Relaxed point defects in NaK2InSb2 (Ibam)

Each is one defect in a periodic cell, named by the atoms that it adds and removes. Nearby atoms may have rearranged, and its site needn't be the most stable one. Unless it was free, the lattice is the bulk crystal's, which may come from another functional.

Na in place of one In atom (In15K32Na17Sb32, charge -2), relaxed in r2SCAN+rVV10:
96
Lattice="0 0 14.2981 -14.1105 0 7.1491 0 -16.0781 0" pbc="T T T"
In -0.005 -8.037 1.788
In -3.48 -0.001 1.785
Sb -5.061 -1.685 3.547
Sb -1.935 -14.382 3.585
K -5.388 -13.364 3.583
K -1.835 -10.828 3.568
Sb -5.487 -9.745 3.57
Sb -1.585 -6.359 3.579
K -5.215 -5.251 3.583
K -1.64 -2.736 3.586
Na -7.052 -0.029 5.347
In -3.525 -16.066 5.361
Na -3.526 -8.065 5.361
Na -10.582 -8.035 5.36
In -7.055 -8.043 5.354
Na -0.003 -0.029 5.375
In -10.581 -16.076 5.509
Sb -12.273 -14.273 7.034
Sb -8.893 -1.806 7.033
Sb -5.119 -14.381 7.134
K -1.665 -13.364 7.142
K -12.274 -10.81 7.115
K -5.218 -10.827 7.15
Sb -8.618 -9.731 7.148
Sb -5.468 -6.359 7.144
Sb -12.547 -6.344 7.149
K -8.889 -5.267 7.125
K -1.839 -5.252 7.143
K -5.412 -2.736 7.131
K -8.812 -13.361 7.219
Sb -1.565 -9.744 7.152
K -12.354 -2.715 7.22
Sb -1.991 -1.685 7.177
Na -10.582 -8.04 8.936
In -7.047 -8.037 8.935
Na -3.514 -8.042 8.935
Na -14.031 0.001 8.935
Na -10.585 -0.002 8.936
Na -7.133 -0.003 8.937
In -3.576 0 8.936
K -8.81 -2.716 10.648
Sb -1.99 -14.392 10.694
K -12.352 -13.364 10.656
K -5.411 -13.34 10.743
K -1.838 -10.827 10.732
Sb -12.545 -9.731 10.724
Sb -5.469 -9.719 10.725
Sb -8.618 -6.346 10.723
Sb -1.569 -6.334 10.719
K -5.218 -5.25 10.719
K -1.664 -2.711 10.722
Sb -5.116 -1.694 10.739
Sb -8.892 -14.274 10.835
K -8.888 -10.81 10.751
K -12.275 -5.268 10.752
Sb -12.272 -1.806 10.84
In -10.58 0 12.362
Na -7.048 -16.047 12.523
Na -0.006 -16.048 12.496
In -14.109 -8.043 12.516
Na -10.58 -8.037 12.513
In -7.054 -8.036 12.516
Na -3.526 -8.021 12.511
In 0 -8.036 12.505
In -3.526 -0.004 12.51
Sb -12.153 -14.407 14.28
Sb -5.064 -14.391 14.325
K -8.741 -13.368 14.296
K -1.642 -13.339 14.281
K -12.26 -10.852 14.284
K -5.214 -10.826 14.285
Sb -8.618 -9.733 14.304
Sb -1.583 -9.719 14.296
Sb -12.544 -6.345 14.305
Sb -5.485 -6.334 14.302
K -8.905 -5.225 14.293
K -1.836 -5.249 14.307
K -12.422 -2.71 14.296
K -5.388 -2.711 14.294
Sb -9.008 -1.67 14.281
Sb -1.936 -1.694 14.282
Na -14.101 -16.075 16.086
Na -7.061 -16.074 16.084
In -14.101 -8.037 16.085
Na -10.58 -8.041 16.085
In -7.062 -8.037 16.085
Na -3.539 -8.042 16.086
In -10.582 -0.001 16.084
Sb -9.011 -14.406 17.885
K -12.423 -13.368 17.874
K -8.904 -10.853 17.88
Sb -12.543 -9.731 17.866
Sb -8.62 -6.344 17.865
K -12.26 -5.224 17.881
K -8.741 -2.708 17.872
Sb -12.153 -1.67 17.89

One Na vacancy (In16K32Na15Sb32, charge -1), relaxed in r2SCAN+rVV10:
95
Lattice="0 0 14.2981 -14.1105 0 7.1491 0 -16.0781 0" pbc="T T T"
Na -3.51 -8.041 1.788
In 0.001 -8.037 1.787
In -3.474 -0.002 1.784
K -1.569 -2.579 3.448
Sb -1.988 -14.398 3.602
K -5.379 -13.343 3.573
K -1.854 -10.823 3.575
Sb -5.482 -9.723 3.577
Sb -1.559 -6.318 3.567
K -5.187 -5.252 3.569
Sb -5.078 -1.69 3.578
In -0.001 -8.04 5.346
Na 0 0 5.305
In -3.542 -16.056 5.369
In -7.056 -8.029 5.36
Na -3.519 -8.02 5.358
Na -7.056 -0.012 5.36
Sb -12.125 -14.395 7.114
K -8.733 -13.341 7.15
K -1.686 -13.349 7.138
K -12.256 -10.822 7.142
K -5.209 -10.804 7.14
Sb -8.628 -9.723 7.145
Sb -1.569 -9.729 7.145
K -1.84 -5.252 7.131
K -5.372 -2.732 7.138
Sb -9.031 -1.69 7.142
Sb -1.957 -1.684 7.145
Sb -5.128 -14.379 7.173
Sb -12.552 -6.318 7.154
Sb -5.49 -6.338 7.151
K -8.924 -5.252 7.156
K -12.544 -2.582 7.266
Na -0.001 -16.076 8.934
Na -10.601 -8.041 8.934
In -7.059 -8.037 8.936
Na -3.531 -8.043 8.936
In 0 -8.037 8.935
In -10.64 -0.002 8.933
Na -7.083 0 8.932
In -3.534 -0.002 8.934
K -12.542 -13.495 10.606
Sb -9.031 -14.389 10.722
Sb -1.957 -14.394 10.718
K -5.373 -13.346 10.735
K -8.924 -10.826 10.716
K -1.839 -10.826 10.744
Sb -12.552 -9.76 10.716
Sb -5.492 -9.741 10.72
Sb -8.63 -6.355 10.725
Sb -1.571 -6.35 10.725
K -12.257 -5.256 10.725
K -5.21 -5.273 10.727
K -8.733 -2.735 10.713
K -1.687 -2.728 10.728
Sb -5.129 -1.698 10.696
Sb -12.123 -1.682 10.756
Na -7.056 -16.069 12.509
Na -10.59 -8.062 12.506
In -7.056 -8.051 12.509
Na -3.521 -8.063 12.512
In -0.001 -8.04 12.524
In -10.567 -0.016 12.518
In -3.542 -0.017 12.5
Na -0.004 0 12.567
Sb -12.154 -14.393 14.298
Sb -5.082 -14.388 14.294
K -8.739 -13.346 14.286
K -12.271 -10.826 14.271
K -5.187 -10.825 14.298
Sb -1.558 -9.76 14.304
Sb -8.619 -9.741 14.301
Sb -12.54 -6.35 14.293
Sb -5.482 -6.355 14.293
K -8.901 -5.274 14.297
K -1.855 -5.257 14.299
K -12.425 -2.728 14.285
K -5.38 -2.737 14.3
Sb -8.983 -1.698 14.323
Sb -1.988 -1.685 14.266
K -1.571 -13.493 14.414
Na -10.581 -8.042 16.085
In -7.051 -8.037 16.085
In -10.58 -0.002 16.083
Na -7.027 -0.003 16.085
Sb -8.984 -14.378 17.841
K -12.426 -13.348 17.884
K -8.9 -10.804 17.875
Sb -12.541 -9.728 17.876
Sb -8.621 -6.337 17.868
K -12.272 -5.251 17.893
K -8.739 -2.731 17.876
Sb -12.155 -1.682 17.875
In -10.567 -16.055 19.649
Na -10.59 -8.02 19.662
